Relaxed point defects in SmSb3Se6 (P21/m)

Each is one defect in a periodic cell, named by the atoms that it adds and removes. Nearby atoms may have rearranged, and its site needn't be the most stable one. Unless it was free, the lattice is the bulk crystal's, which may come from another functional.

One Se vacancy (Sb18Se35Sm6, charge +2), loosely relaxed in r2SCAN+rVV10:
59
Lattice="-0.2072 0 11.5008 11.6522 0 -0.1095 0 12.0014 0" pbc="T T T"
Sb 1.816 3.024 0.526
Se 7.297 2.997 0.525
Sb 1.814 7.006 0.497
Se 7.363 7.026 0.515
Sb 1.786 10.98 0.534
Se 7.258 11.057 0.512
Se 11.024 3.012 1.386
Se 11.016 7.008 1.395
Se 11.003 10.999 1.402
Sb 6.321 5.022 2.005
Sb 6.315 9.018 2.01
Sb 6.315 1.023 2.094
Se 2.541 0.995 2.287
Se 2.477 4.998 2.303
Se 2.466 9.006 2.313
Sb 0.154 1.029 3.63
Se 8.418 0.994 3.602
Sb 0.065 5.028 3.587
Se 8.389 5.003 3.632
Sb 0.055 9.022 3.608
Se 8.387 8.994 3.634
Se 5.26 3.047 4.17
Se 5.254 10.994 4.163
Se 5.282 7.016 4.263
Se 1.334 3.026 5.115
Se 1.306 7.025 5.1
Se 1.33 11.035 5.123
Sm 3.772 1.016 5.637
Sm 3.677 9.015 5.65
Sm 7.768 2.961 5.694
Sm 3.681 5.013 5.663
Sm 7.837 6.991 5.694
Sm 7.765 11.016 5.7
Se 10.158 0.974 6.272
Se 10.136 4.973 6.299
Se 10.132 8.976 6.301
Se 6.262 0.993 7.194
Se 6.197 4.95 7.297
Se 6.187 9.03 7.287
Se 3.08 2.975 7.78
Sb 11.338 2.96 7.848
Se 3.046 7.012 7.752
Sb 11.386 6.968 7.846
Se 3.082 11.051 7.777
Sb 11.351 10.982 7.854
Se 8.95 2.997 9.09
Sb 5.27 3.234 9.107
Se 8.96 6.991 9.071
Sb 5.268 10.747 9.108
Se 8.95 10.994 9.083
Sb 5.066 6.997 9.454
Se 0.362 0.988 10.003
Se 0.403 4.986 10.026
Se 0.387 8.989 10.025
Se 4.116 4.969 10.82
Se 4.102 9.016 10.816
Sb 9.54 0.981 10.91
Sb 9.575 4.995 10.908
Sb 9.559 8.969 10.897

One Se vacancy (Sb18Se35Sm6, charge -2), relaxed in r2SCAN+rVV10:
59
Lattice="-0.2072 0 11.5008 11.6522 0 -0.1095 0 12.0014 0" pbc="T T T"
Sb 1.802 2.976 0.353
Sb 1.744 7.022 0.409
Sb 1.836 10.96 0.467
Se 7.409 2.994 0.588
Se 7.35 7.011 0.57
Se 7.396 11.018 0.608
Se 11.046 3.083 1.41
Se 11.032 10.999 1.389
Se 10.998 7.044 1.451
Sb 6.298 5.019 2.031
Sb 6.261 9.025 2.031
Sb 6.473 1.01 2.131
Se 2.518 1.008 2.237
Se 2.49 5.033 2.326
Se 2.457 9.019 2.344
Sb 0.169 1.01 3.437
Sb 0.16 5.012 3.519
Se 8.357 4.961 3.633
Sb 0.092 8.996 3.629
Se 8.321 8.971 3.623
Se 8.528 0.977 3.82
Se 5.216 2.986 4.215
Se 5.214 6.997 4.182
Se 5.181 10.991 4.211
Se 1.337 2.971 5.132
Se 1.204 11.145 5.122
Se 1.35 7.071 5.184
Sm 3.729 0.99 5.743
Sm 3.717 4.998 5.691
Sm 7.746 6.945 5.705
Sm 7.716 10.893 5.746
Sm 7.67 3.023 5.752
Sm 3.748 8.977 5.755
Se 10.062 8.752 6.225
Se 10.123 4.849 6.296
Sb 10.686 11.788 7.022
Se 6.282 0.962 7.251
Se 6.223 4.997 7.264
Se 6.238 8.933 7.28
Sb 11.335 2.68 7.641
Sb 11.308 6.964 7.686
Se 3.113 2.987 7.799
Se 3.106 6.963 7.805
Se 3.05 10.984 7.793
Se 9.022 2.978 9.06
Se 8.966 7.001 9.083
Se 8.901 11.153 9.062
Sb 5.168 2.953 9.415
Sb 5.167 6.947 9.419
Sb 5.131 10.968 9.354
Se 0.468 9.017 9.984
Se 0.462 5.04 10.099
Se 0.478 1.045 10.153
Sb 9.687 9.098 10.767
Se 4.128 0.968 10.892
Sb 9.63 1.033 10.892
Se 4.097 4.946 10.884
Sb 9.646 5.015 10.863
Se 4.099 8.972 10.868

One Se vacancy (Sb18Se35Sm6, charge -1, atomic moments summing to 0.5 μB), relaxed in r2SCAN+rVV10:
59
Lattice="-0.2072 0 11.5008 11.6522 0 -0.1095 0 12.0014 0" pbc="T T T"
Sb 1.825 2.994 0.404
Sb 1.764 7.038 0.44
Se 7.358 7.009 0.544
Sb 1.85 10.942 0.511
Se 7.428 2.998 0.571
Se 7.43 11.017 0.575
Se 11.048 3.079 1.42
Se 10.983 7.033 1.417
Se 11.03 10.996 1.398
Sb 6.305 5.028 2.017
Sb 6.271 9.02 1.991
Sb 6.495 1.005 2.076
Se 2.507 0.989 2.299
Se 2.486 5.028 2.359
Se 2.431 9.02 2.393
Sb 0.119 1.043 3.407
Sb 0.151 5.007 3.56
Se 8.362 4.967 3.626
Sb 0.027 8.986 3.644
Se 8.321 8.972 3.602
Se 8.535 0.977 3.834
Se 5.195 2.989 4.181
Se 5.213 7.004 4.171
Se 5.137 10.979 4.179
Se 1.3 2.97 5.153
Se 1.327 7.061 5.18
Se 1.097 11.148 5.208
Sm 3.721 0.991 5.722
Sm 7.608 3.043 5.721
Sm 3.72 5.001 5.683
Sm 7.745 6.949 5.693
Sm 7.618 10.878 5.694
Sm 3.745 8.965 5.772
Se 10.046 8.771 6.236
Se 10.134 4.843 6.306
Sb 10.6 11.946 6.891
Se 6.29 0.956 7.238
Se 6.217 5.009 7.265
Se 6.229 8.923 7.289
Sb 11.306 6.959 7.645
Sb 11.471 2.746 7.747
Se 3.12 2.979 7.791
Se 3.092 6.953 7.806
Se 3.049 10.996 7.792
Se 9.052 2.951 9.028
Se 9.041 11.129 9.039
Se 8.986 6.997 9.091
Sb 5.167 2.944 9.438
Sb 5.154 6.941 9.415
Sb 5.129 10.965 9.358
Se 0.521 8.994 10.027
Se 0.499 5.029 10.11
Se 0.51 1.038 10.156
Sb 9.664 5.003 10.838
Sb 9.741 9.05 10.8
Se 4.13 0.964 10.915
Sb 9.65 1.014 10.868
Se 4.095 4.932 10.893
Se 4.094 8.972 10.872

One Sm vacancy (Sb18Se36Sm5, charge -3), loosely relaxed in r2SCAN+rVV10:
59
Lattice="-0.2072 0 11.5008 11.6522 0 -0.1095 0 12.0014 0" pbc="T T T"
Sb 1.896 7.042 0.363
Se 7.488 7.048 0.429
Sb 1.806 3.02 0.521
Sb 1.8 11.034 0.498
Se 7.336 3.026 0.557
Se 7.335 11.002 0.564
Se 11.007 7.007 1.209
Se 11.008 3.02 1.404
Se 11.012 11.03 1.401
Sb 6.326 1.014 2.043
Sb 6.299 4.909 2.185
Se 2.442 8.981 2.249
Sb 6.281 9.113 2.178
Se 2.516 1.006 2.28
Se 2.446 5.053 2.256
Sb 0.15 1.023 3.612
Se 8.401 0.992 3.636
Sb 0.092 5.032 3.637
Sb 0.086 9.043 3.63
Se 8.425 5.005 3.677
Se 8.413 8.976 3.672
Se 5.327 3.096 4.006
Se 5.314 10.95 4.025
Se 5.219 7.007 4.209
Se 1.329 3.135 5.016
Se 1.318 10.936 5.025
Se 1.395 7.053 5.102
Sm 3.787 4.92 5.709
Sm 3.791 9.102 5.709
Sm 7.755 2.943 5.761
Sm 7.717 6.991 5.753
Sm 7.744 11.028 5.754
Se 10.2 0.976 6.245
Se 10.13 5.011 6.302
Se 10.132 8.952 6.297
Se 6.22 0.988 7.211
Se 6.253 4.949 7.24
Se 6.261 9.019 7.246
Se 2.951 2.976 7.714
Se 3.151 7.004 7.734
Se 2.958 11.031 7.719
Sb 11.414 3.023 7.846
Sb 11.45 6.993 7.864
Sb 11.378 10.946 7.862
Se 8.951 3.011 9.035
Se 9.01 6.999 9.046
Se 8.93 10.998 9.041
Sb 4.997 2.952 9.243
Sb 5.002 11.028 9.24
Sb 5.159 6.98 9.486
Se 0.37 0.998 9.99
Se 0.369 4.974 9.98
Se 0.357 9.004 9.995
Se 4.058 0.98 10.838
Sb 9.513 0.994 10.794
Se 4.088 5.004 10.897
Se 4.093 8.952 10.904
Sb 9.493 5.084 10.974
Sb 9.425 8.871 11.008

One Sb vacancy (Sb17Se36Sm6, charge -3), relaxed in r2SCAN+rVV10:
59
Lattice="-0.2072 0 11.5008 11.6522 0 -0.1095 0 12.0014 0" pbc="T T T"
Sb 1.806 7.006 0.44
Se 7.349 7.017 0.54
Sb 1.867 2.904 0.604
Se 7.366 3.031 0.568
Se 7.356 10.998 0.564
Sb 1.873 11.115 0.58
Se 11.018 3.01 1.324
Se 11.019 7.009 1.314
Se 11.016 10.995 1.302
Sb 6.275 5.028 2.003
Sb 6.272 9.005 2.007
Sb 6.29 1.01 2.059
Se 2.497 4.996 2.299
Se 2.498 9.009 2.275
Se 2.367 0.993 2.364
Se 8.382 0.99 3.607
Se 8.321 5.015 3.623
Se 8.323 8.974 3.621
Sb 0.18 4.917 3.694
Sb 0.182 9.135 3.665
Se 5.198 2.999 4.149
Se 5.189 7.01 4.184
Se 5.21 11.017 4.15
Se 1.294 7.042 5.084
Se 1.397 3.156 5.195
Se 1.402 10.889 5.184
Sm 3.663 1.002 5.617
Sm 7.719 2.975 5.672
Sm 3.692 4.998 5.694
Sm 7.695 6.992 5.734
Sm 3.676 9.026 5.683
Sm 7.728 10.996 5.681
Se 10.195 1.001 6.164
Se 10.08 4.935 6.238
Se 10.075 9.045 6.228
Se 6.206 0.987 7.194
Se 6.226 4.972 7.205
Se 6.216 9.004 7.203
Sb 11.307 2.975 7.721
Sb 11.297 11 7.712
Se 3.128 2.969 7.772
Se 3.07 7.006 7.766
Se 3.125 11.033 7.771
Sb 11.263 6.978 7.948
Se 8.983 2.99 9.097
Se 8.923 6.998 9.096
Se 8.979 11.018 9.101
Sb 5.198 11.005 9.346
Sb 5.196 2.964 9.35
Sb 5.14 6.981 9.371
Se 0.419 8.967 9.949
Se 0.46 0.999 9.977
Se 0.41 5.024 9.956
Se 4.149 0.982 10.822
Se 4.096 4.975 10.825
Se 4.097 8.99 10.823
Sb 9.686 0.998 10.903
Sb 9.67 4.931 11.018
Sb 9.686 9.066 11.018

One interstitial Se atom (Sb18Se37Sm6, charge -2), relaxed in r2SCAN+rVV10:
61
Lattice="-0.2072 0 11.5008 11.6522 0 -0.1095 0 12.0014 0" pbc="T T T"
Se 7.357 3.054 0.484
Se 7.323 6.967 0.527
Sb 1.868 2.903 0.611
Sb 1.872 7.05 0.597
Sb 2.24 11.006 0.592
Se 7.391 11.006 0.561
Se 11.324 10.902 0.949
Se 10.986 3.033 1.186
Se 11.013 6.958 1.231
Sb 6.01 1.044 1.533
Sb 6.121 8.94 1.889
Sb 6.253 5.007 2.118
Se 2.511 4.974 2.31
Se 2.371 0.969 2.389
Se 2.562 8.976 2.35
Se 9.58 10.998 3.424
Se 8.117 8.642 3.606
Se 7.929 1.442 3.661
Sb 0.176 4.981 3.747
Se 8.308 5.007 3.688
Sb 10.564 1.4 3.792
Sb 11.478 9.213 3.779
Se 5.138 11.01 4.078
Se 5.17 6.959 4.205
Se 5.167 3.085 4.255
Se 1.397 6.887 5.149
Se 1.41 3.125 5.173
Se 1.369 10.891 5.172
Sm 7.624 10.994 5.541
Sm 3.684 1.038 5.582
Sm 3.674 9.002 5.642
Sm 3.624 5.012 5.766
Sm 7.712 6.95 5.816
Sm 7.684 3.087 5.904
Se 10.098 4.931 6.202
Se 10.107 8.938 6.213
Se 10.019 0.967 6.367
Se 6.197 0.953 7.188
Se 6.226 9.045 7.201
Se 6.165 5.033 7.299
Se 3.099 2.945 7.813
Sb 11.428 3.047 7.823
Sb 11.403 6.93 7.781
Se 3.1 7.066 7.815
Se 3.155 11.031 7.755
Sb -0.135 10.912 7.858
Se 9.014 2.961 9.023
Se 8.988 6.996 8.973
Se 9.052 10.948 8.984
Sb 5.319 10.96 9.218
Sb 5.219 3.062 9.334
Sb 5.195 6.988 9.416
Se 0.535 0.988 9.823
Se 0.519 8.89 9.797
Se 0.456 4.979 9.903
Sb 9.785 0.882 10.797
Se 4.146 1.011 10.757
Se 4.071 4.99 10.81
Se 4.153 9.008 10.783
Sb 9.79 8.992 10.845
Sb 9.684 4.989 10.852

One interstitial Sm atom (Sb18Se36Sm7, charge +3), loosely relaxed in r2SCAN+rVV10:
61
Lattice="-0.2072 0 11.5008 11.6522 0 -0.1095 0 12.0014 0" pbc="T T T"
Sb 1.407 10.992 0.243
Sb 1.923 3.019 0.529
Se 7.425 3.083 0.494
Sb 1.901 6.979 0.496
Se 7.41 6.963 0.495
Se 7.276 11.002 0.558
Se 11.067 6.994 1.331
Sm 4.424 11 1.333
Se 11.083 3.022 1.36
Se 10.837 11.015 1.426
Sb 6.522 1.247 2.073
Sb 6.339 5.005 2.072
Sb 6.494 8.76 2.099
Se 2.482 1.067 2.342
Se 2.53 5.008 2.325
Se 2.47 8.924 2.308
Sb 0.07 5.022 3.474
Sb 0.078 1.037 3.61
Sb 0.088 9.021 3.625
Se 8.477 1.023 3.677
Se 8.424 4.999 3.669
Se 8.459 8.961 3.688
Se 5.299 3.04 4.118
Se 5.319 6.999 4.143
Se 5.241 11.019 4.146
Se 1.309 3.047 5.106
Se 1.322 7.027 5.107
Se 1.309 11.022 5.07
Sm 3.694 1.053 5.596
Sm 3.711 8.991 5.629
Sm 3.737 5.019 5.668
Sm 7.751 10.993 5.744
Sm 7.74 3.005 5.76
Sm 7.759 6.981 5.787
Se 10.156 0.956 6.258
Se 10.202 4.982 6.272
Se 10.159 8.99 6.264
Se 6.203 0.986 7.17
Se 6.22 9.006 7.195
Se 6.213 4.988 7.289
Se 3.056 11.029 7.641
Se 3.1 3.017 7.725
Sb 11.44 3.01 7.717
Sb 11.457 6.926 7.723
Se 3.099 7.003 7.736
Sb 11.346 10.978 7.756
Se 9.014 3.011 9.009
Se 9.024 6.988 9.024
Se 8.939 11 9.04
Sb 5.145 11.007 9.163
Sb 5.179 3.042 9.311
Sb 5.167 6.952 9.345
Se 0.512 4.981 9.909
Se 0.402 0.989 10.037
Se 0.388 9.012 10.051
Se 3.997 0.964 10.716
Se 3.975 9.039 10.698
Sb 9.531 1.02 10.806
Se 4.139 4.984 10.846
Sb 9.734 4.988 10.831
Sb 9.514 8.956 10.838

One interstitial Sb atom (Sb19Se36Sm6, charge +5), relaxed in r2SCAN+rVV10:
61
Lattice="-0.2072 0 11.5008 11.6522 0 -0.1095 0 12.0014 0" pbc="T T T"
Se 7.322 3.059 0.508
Se 7.363 7.089 0.454
Se 7.509 11.159 0.508
Sb 1.782 2.909 0.66
Sb 1.976 6.872 0.788
Se 10.932 2.934 1.388
Se 11.074 7.062 1.446
Se 10.998 11.047 1.573
Sb 6.341 9.142 1.794
Sb 6.287 5.042 1.944
Sb 6.205 1.111 1.95
Sb 1.903 10.796 2.186
Se 2.379 4.841 2.43
Se 2.774 1.2 2.474
Se 3.498 8.256 2.69
Se 8.288 1.077 3.687
Sb 11.031 1.101 3.661
Sb 11.534 5.01 3.683
Se 8.263 5.084 3.677
Se 8.297 8.989 3.693
Sb 11.007 8.892 3.8
Se 5.194 3.074 4.19
Se 4.989 6.916 4.157
Se 5.209 11.034 4.205
Se 1.418 10.925 4.825
Se 1.132 3.02 5.15
Se 1.136 6.979 5.131
Sm 3.657 1.074 5.602
Sm 3.4 4.961 5.69
Sm 3.644 9.001 5.707
Sm 7.686 3.077 5.775
Sm 7.827 7.008 5.846
Sm 7.677 11.019 5.783
Se 10.058 0.944 6.323
Se 10.022 4.989 6.337
Se 10.051 8.962 6.378
Se 6.165 1.041 7.225
Se 6.012 5.102 7.16
Se 6.181 8.979 7.217
Se 2.953 2.961 7.784
Sb 11.408 3.055 7.834
Se 2.94 7.041 7.78
Sb 11.322 11.006 7.905
Sb -0.141 6.927 8.003
Se 3.198 11.035 7.952
Se 8.959 3.019 9.109
Se 9.021 7.03 9.11
Se 8.995 10.974 9.088
Sb 5.101 6.902 9.242
Sb 5.08 3.124 9.263
Sb 5.619 11.068 9.27
Se 0.398 1.016 9.881
Se 0.449 8.97 9.929
Se 0.453 4.988 10.023
Sb 2.427 10.985 10.545
Se 4.29 0.956 10.834
Se 4.035 5.017 10.841
Sb 9.62 1.015 10.927
Sb 9.62 4.996 10.868
Se 4.302 9.132 10.865
Sb 9.646 8.916 10.973

One interstitial Sb atom (Sb19Se36Sm6, charge +3), relaxed in r2SCAN+rVV10:
61
Lattice="-0.2072 0 11.5008 11.6522 0 -0.1095 0 12.0014 0" pbc="T T T"
Sb 1.849 6.996 0.538
Se 7.363 6.996 0.542
Sb 1.537 10.989 0.504
Sb 1.843 3.022 0.559
Se 7.347 3.022 0.557
Se 7.341 11.021 0.587
Sb 4.781 11.099 0.862
Se 11.017 3.021 1.384
Se 11.024 6.97 1.374
Se 10.838 11.006 1.502
Sb 6.339 5.031 2.025
Sb 6.389 8.773 2.239
Se 2.421 1.013 2.329
Sb 6.377 1.309 2.293
Se 2.503 5.001 2.344
Se 2.408 8.992 2.312
Sb 0.056 1.043 3.623
Sb 0.063 5.028 3.562
Sb 0.046 9.018 3.627
Se 8.449 1.037 3.736
Se 8.403 4.99 3.68
Se 8.456 8.975 3.704
Se 5.343 3.038 4.199
Se 5.297 6.99 4.152
Se 5.284 11.012 4.209
Se 1.324 3.031 5.138
Se 1.318 7.009 5.127
Se 1.272 11.019 5.071
Sm 3.692 1.011 5.605
Sm 3.684 9.003 5.577
Sm 3.659 5.016 5.696
Sm 7.831 3.012 5.827
Sm 7.809 6.971 5.784
Sm 7.776 10.986 5.787
Se 10.154 0.951 6.32
Se 10.185 4.985 6.318
Se 10.144 8.968 6.325
Se 6.209 0.993 7.203
Se 6.192 8.975 7.195
Se 6.177 5.004 7.27
Se 3.048 10.989 7.611
Se 3.116 2.99 7.769
Sb 11.433 2.99 7.827
Se 3.102 7.021 7.755
Sb 11.415 6.962 7.827
Sb 11.342 10.979 7.851
Se 8.976 3.022 9.045
Sb 5.227 10.966 8.952
Se 8.982 6.985 9.068
Se 8.929 10.998 9.073
Sb 5.204 6.894 9.317
Sb 5.212 3.058 9.355
Se 0.372 0.98 10.042
Se 0.442 4.982 9.992
Se 0.375 9.005 10.076
Se 3.912 0.919 10.548
Se 4.015 9.083 10.663
Sb 9.532 1.046 10.838
Se 4.121 4.981 10.842
Sb 9.653 4.999 10.907
Sb 9.533 8.957 10.865

Se in place of one Sm atom (Sb18Se37Sm5, charge +1), loosely relaxed in r2SCAN+rVV10:
60
Lattice="-0.2072 0 11.5008 11.6522 0 -0.1095 0 12.0014 0" pbc="T T T"
Se 7.286 7.018 0.419
Sb 1.769 3.013 0.502
Sb 1.73 7.019 0.455
Sb 1.766 11.014 0.493
Se 7.324 3.045 0.562
Se 7.32 10.993 0.57
Se 10.93 6.989 1.269
Se 10.991 2.983 1.392
Se 10.992 11.038 1.39
Sb 6.221 8.997 2.034
Sb 6.174 1.015 2.143
Sb 6.234 5.032 2.054
Se 2.432 5.028 2.244
Se 2.425 8.989 2.242
Se 2.516 1.003 2.257
Se 8.388 0.998 3.519
Se 8.371 5.063 3.522
Se 8.353 8.924 3.51
Sb 0.224 1.028 3.614
Sb 0.109 5.012 3.694
Sb 0.101 9.054 3.701
Se 5.239 11.004 4.049
Se 5.246 3.03 4.053
Se 5.189 7.005 4.124
Se 1.337 3.121 5.105
Se 1.327 7.041 5.088
Se 1.342 10.947 5.102
Sm 7.741 3.056 5.519
Sm 7.739 10.921 5.514
Sm 3.795 4.96 5.635
Sm 3.797 9.06 5.629
Sm 7.707 6.989 5.68
Se 10.054 0.967 6.217
Se 10.086 4.993 6.237
Se 10.083 8.974 6.229
Se 4.083 1.005 6.59
Se 6.406 0.991 7.235
Se 6.245 4.965 7.177
Se 6.251 9.016 7.175
Se 3.064 7.005 7.677
Se 3.265 2.864 7.844
Sb 11.221 2.973 7.777
Sb 11.212 10.987 7.786
Se 3.274 11.122 7.849
Sb 11.33 6.985 7.868
Se 8.904 2.978 9.072
Se 8.932 6.998 9.074
Se 8.899 11.008 9.083
Sb 5.167 6.984 9.245
Sb 5.433 3.008 9.734
Sb 5.437 10.981 9.717
Se 0.386 0.995 9.948
Se 0.352 4.98 9.945
Se 0.339 8.999 9.966
Se 3.999 4.955 10.7
Se 4.013 9.038 10.693
Se 4.123 0.99 10.898
Sb 9.62 0.984 10.91
Sb 9.544 5.035 10.938
Sb 9.529 8.92 10.968

Se in place of one Sm atom (Sb18Se37Sm5, charge -1), relaxed in r2SCAN+rVV10:
60
Lattice="-0.2072 0 11.5008 11.6522 0 -0.1095 0 12.0014 0" pbc="T T T"
Sb 1.797 7.02 0.388
Se 7.385 7.075 0.416
Sb 1.809 2.986 0.47
Sb 1.803 11.001 0.459
Se 7.349 3.036 0.567
Se 7.368 11.002 0.565
Se 10.993 6.98 1.247
Se 11.02 2.975 1.375
Se 11.022 11.006 1.379
Sb 6.261 0.992 2.073
Sb 6.261 4.943 2.127
Sb 6.275 9.056 2.059
Se 2.55 0.984 2.243
Se 2.454 5.022 2.216
Se 2.45 8.97 2.224
Sb 0.227 0.991 3.606
Se 8.388 0.998 3.586
Sb 0.124 5.034 3.622
Se 8.385 5.025 3.606
Se 8.368 8.948 3.607
Sb 0.097 8.996 3.616
Se 5.267 3.082 3.996
Se 5.262 10.987 4.036
Se 5.182 7.006 4.189
Se 1.325 3.149 5.049
Se 1.31 10.884 5.045
Se 1.358 7.027 5.083
Sm 3.806 9.088 5.635
Sm 7.69 11.013 5.648
Sm 7.691 2.964 5.658
Sm 3.794 4.947 5.667
Sm 7.698 6.983 5.719
Se 10.168 0.939 6.208
Se 10.087 4.96 6.255
Se 10.093 8.941 6.262
Se 3.093 1.033 6.608
Se 6.229 4.946 7.214
Se 6.234 9.029 7.214
Se 6.417 0.984 7.36
Se 3.106 7.027 7.692
Sb 11.275 2.96 7.766
Sb 11.249 10.928 7.805
Sb 11.382 6.965 7.862
Se 3.086 2.964 8.001
Se 3.091 11.068 7.967
Se 8.955 2.979 9.085
Se 8.969 6.956 9.059
Se 8.939 10.955 9.1
Sb 5.151 7.009 9.406
Sb 5.401 11.076 9.387
Sb 5.401 2.951 9.469
Se 0.372 0.967 9.976
Se 0.382 4.953 9.956
Se 0.354 8.962 9.97
Se 4.048 4.937 10.727
Se 4.067 9.06 10.729
Sb 9.588 0.939 10.91
Se 4.214 0.988 10.869
Sb 9.566 4.981 10.934
Sb 9.474 8.839 10.986

Se in place of one Sm atom (Sb18Se37Sm5, charge -3), loosely relaxed in r2SCAN+rVV10:
60
Lattice="-0.2072 0 11.5008 11.6522 0 -0.1095 0 12.0014 0" pbc="T T T"
Sb 1.849 7.055 0.39
Se 7.504 7.152 0.385
Sb 1.795 3.1 0.537
Se 7.356 10.941 0.548
Sb 1.788 11.056 0.519
Se 7.372 2.957 0.561
Se 10.96 7.06 1.14
Se 10.979 3.033 1.361
Se 11.003 11.048 1.361
Sb 6.278 0.915 2.042
Sb 6.277 4.879 2.095
Sb 6.295 9.048 2.135
Se 2.411 8.992 2.247
Se 2.497 1.04 2.282
Se 2.32 5.103 2.258
Se 8.37 0.936 3.612
Sb 0.136 1.07 3.612
Se 8.399 4.983 3.61
Sb 11.494 5.154 3.582
Se 8.388 8.942 3.682
Sb 0.085 9.064 3.741
Se 5.34 3.113 3.845
Se 5.297 10.952 4.087
Se 5.199 6.924 4.215
Se 1.239 3.261 4.927
Se 1.348 10.986 5.026
Se 1.372 7.081 5.084
Sm 7.773 2.916 5.694
Sm 3.812 4.751 5.74
Sm 7.703 6.94 5.727
Sm 3.793 9.037 5.699
Sm 7.735 10.995 5.752
Se 10.191 1.01 6.182
Se 3.47 1.883 6.191
Se 10.102 5.016 6.249
Se 10.142 8.955 6.278
Se 6.292 4.859 7.225
Se 6.267 8.966 7.231
Se 6.412 0.963 7.369
Sb 11.329 2.963 7.716
Se 3.118 6.918 7.717
Se 2.971 10.853 7.805
Sb 11.497 7.035 7.855
Sb 11.43 10.91 7.898
Se 3.024 3.134 8.095
Se 8.987 3.01 8.997
Se 9.027 6.977 8.995
Se 8.963 10.994 8.974
Sb 5.041 10.912 9.282
Sb 5.139 6.925 9.429
Sb 5.357 2.86 9.492
Se 0.395 0.983 9.929
Se 0.426 4.976 9.942
Se 0.384 9.003 9.915
Sb 9.567 0.936 10.767
Se 4.12 0.915 10.853
Se 4.106 4.895 10.855
Sb 9.599 5.058 10.91
Se 4.101 8.863 10.911
Sb 9.39 8.833 10.97

Se in place of one Sm atom (Sb18Se37Sm5, charge -2, atomic moments summing to 0.6 μB), loosely relaxed in r2SCAN+rVV10:
60
Lattice="-0.2072 0 11.5008 11.6522 0 -0.1095 0 12.0014 0" pbc="T T T"
Sb 1.798 7.051 0.421
Se 7.478 7.18 0.359
Sb 1.793 3.044 0.517
Se 7.362 2.985 0.535
Sb 1.775 11.028 0.519
Se 7.331 10.959 0.523
Se 10.947 7.018 1.21
Se 10.997 3.016 1.385
Se 11.002 11.041 1.398
Sb 6.271 0.931 2.04
Sb 6.325 4.946 2.099
Sb 6.277 9.067 2.101
Se 2.399 5.057 2.246
Se 2.498 1.013 2.279
Se 2.397 8.98 2.264
Sb 0.156 1.019 3.612
Se 8.385 0.958 3.569
Se 8.46 5.032 3.585
Se 8.373 8.959 3.649
Sb 0.022 5.061 3.663
Sb 0.055 9.048 3.745
Se 5.388 3.158 3.814
Se 5.271 10.977 4.056
Se 5.209 6.953 4.2
Se 1.321 3.16 5.018
Se 1.363 7.058 5.084
Se 1.327 10.964 5.051
Sm 7.809 2.967 5.628
Sm 3.866 4.8 5.732
Sm 7.716 6.957 5.719
Sm 3.782 9.058 5.69
Sm 7.714 10.997 5.679
Se 10.138 0.992 6.196
Se 3.741 1.868 6.256
Se 10.128 4.981 6.254
Se 10.122 8.941 6.28
Se 6.292 1.011 7.227
Se 6.319 4.883 7.216
Se 6.258 8.993 7.216
Sb 11.272 2.951 7.735
Se 3.116 6.934 7.701
Se 2.933 10.867 7.808
Sb 11.482 7.02 7.87
Sb 11.377 10.908 7.912
Se 3.042 3.151 8.081
Se 8.941 2.974 9.034
Se 9.019 6.966 9.014
Se 8.901 10.994 9
Sb 4.998 10.903 9.3
Sb 5.148 6.951 9.392
Sb 5.336 2.929 9.601
Se 0.412 4.959 9.949
Se 0.364 8.993 9.93
Se 0.38 0.959 9.954
Sb 9.559 0.915 10.808
Se 4.089 0.942 10.864
Se 4.093 4.937 10.866
Sb 9.59 5.023 10.913
Se 4.085 8.877 10.895
Sb 9.365 8.826 10.98

Se in place of one Sb atom (Sb17Se37Sm6, charge +1), relaxed in r2SCAN+rVV10:
60
Lattice="-0.2072 0 11.5008 11.6522 0 -0.1095 0 12.0014 0" pbc="T T T"
Sb 1.869 2.998 0.457
Sb 1.895 7.014 0.512
Sb 1.851 11.027 0.453
Se 7.334 2.836 0.614
Se 7.348 7.024 0.562
Se 7.337 11.192 0.613
Se 11.048 7.006 1.338
Se 11.055 3.01 1.364
Se 11.046 11.011 1.372
Se 6.637 1.008 2.027
Sb 6.296 5.015 2.103
Sb 6.289 9.011 2.112
Se 2.53 1 2.276
Se 2.497 4.999 2.294
Se 2.488 9.009 2.289
Sb 0.162 1.024 3.526
Sb 0.118 5.013 3.575
Se 8.394 4.972 3.644
Sb 0.108 9.043 3.575
Se 8.39 9.018 3.646
Se 8.415 0.987 3.681
Se 5.233 3.023 4.128
Se 5.241 7.014 4.084
Se 5.228 10.999 4.137
Se 1.319 3.026 5.096
Se 1.33 7.029 5.091
Se 1.308 11.026 5.089
Sm 3.752 1.014 5.635
Sm 3.75 5.006 5.684
Sm 7.715 6.99 5.697
Sm 3.749 9.015 5.69
Sm 7.665 3.008 5.754
Sm 7.662 10.968 5.763
Se 10.016 0.974 6.214
Se 10.13 4.983 6.281
Se 10.127 8.967 6.284
Se 6.179 0.988 7.24
Se 6.221 5.017 7.239
Se 6.215 8.956 7.249
Se 3.042 3.008 7.73
Se 3.03 11.015 7.725
Sb 11.288 2.986 7.815
Se 3.075 7.004 7.759
Sb 11.382 6.975 7.773
Sb 11.278 10.968 7.823
Se 8.914 3.003 9.106
Se 8.987 6.996 9.092
Se 8.907 10.996 9.108
Sb 5.07 2.966 9.355
Sb 5.128 6.989 9.403
Sb 5.06 11.009 9.35
Se 0.415 0.993 9.992
Se 0.414 4.96 9.958
Se 0.408 9.021 9.967
Se 4.072 0.985 10.877
Sb 9.609 0.998 10.902
Se 4.099 4.965 10.883
Sb 9.634 5.027 10.902
Se 4.09 9 10.879
Sb 9.62 8.952 10.899
